Relaxed surfaces of FeCo2Pd6 (P-31m)

Miller indices refer to the conventional cell with roughly a = 4.7 Å, c = 6.5 Å. A slab's termination, or an adsorbate's site, needn't be the most stable one. Unless it was free, the lattice is the bulk crystal's, which may come from another functional.

A (0001) slab (4 Co, 2 Fe and 12 Pd atoms, net moment 18.7 μB), relaxed in r2SCAN:
18
Lattice="4.7018 0 0 -2.3509 4.0719 0 0 0 25.0304" pbc="T T F"
Pd 3.129 0 7.165
Pd 0.786 1.362 7.165
Pd -1.565 2.71 7.165
Fe 0 0 9.239
Co 2.351 1.357 9.229
Co 0 2.715 9.229
Pd 1.571 0 11.329
Pd -0.786 1.361 11.329
Pd 1.565 2.711 11.329
Pd 3.131 0 13.701
Pd 0.786 1.361 13.701
Pd -1.565 2.711 13.701
Fe 0 0 15.792
Co 2.351 1.357 15.802
Co 0 2.715 15.802
Pd 1.573 0 17.866
Pd -0.786 1.362 17.866
Pd 1.565 2.71 17.866

A (2-1-11) slab (10 Co, 5 Fe and 30 Pd atoms, net moment 47.3 μB), relaxed in r2SCAN:
45
Lattice="8.0721 0 0 3.9641 7.0317 0 0 0 23.1985" pbc="T T F"
Pd 5.5 0.079 7.139
Pd 9.27 2.281 7.14
Pd 4.066 2.376 7.134
Pd 7.953 4.646 7.148
Pd 2.769 4.752 7.139
Pd 6.54 6.955 7.14
Co 6.618 2.409 7.386
Co 5.348 4.583 7.386
Fe 12 7.011 7.422
Pd 1.274 0.744 9.405
Pd 4.098 0.816 9.378
Co 6.701 0.758 9.386
Fe 5.316 3.106 9.402
Pd 7.967 3.081 9.39
Pd 2.724 3.169 9.378
Pd 6.596 5.427 9.39
Co 3.951 5.465 9.386
Pd 9.438 5.514 9.367
Co 5.342 1.529 11.599
Pd 7.939 1.497 11.591
Pd 2.739 1.6 11.612
Pd 6.559 3.832 11.587
Co 3.955 3.903 11.599
Pd 9.43 3.935 11.608
Pd 5.203 6.181 11.591
Fe 10.667 6.232 11.599
Pd 8.059 6.283 11.608
Pd 2.701 0.005 13.809
Fe 3.982 2.326 13.796
Pd 6.574 2.262 13.821
Pd 1.331 2.351 13.809
Pd 5.199 4.615 13.821
Pd 8.023 4.687 13.794
Co 10.669 4.674 13.813
Pd 11.896 6.95 13.832
Co 9.311 6.998 13.813
Co 3.949 0.849 15.813
Co 2.679 3.023 15.813
Fe 9.334 5.453 15.777
Pd 6.528 0.679 16.06
Pd 1.344 0.785 16.051
Pd 5.231 3.056 16.064
Pd 8.099 3.151 16.059
Pd 3.798 5.353 16.06
Pd 6.722 5.508 16.059
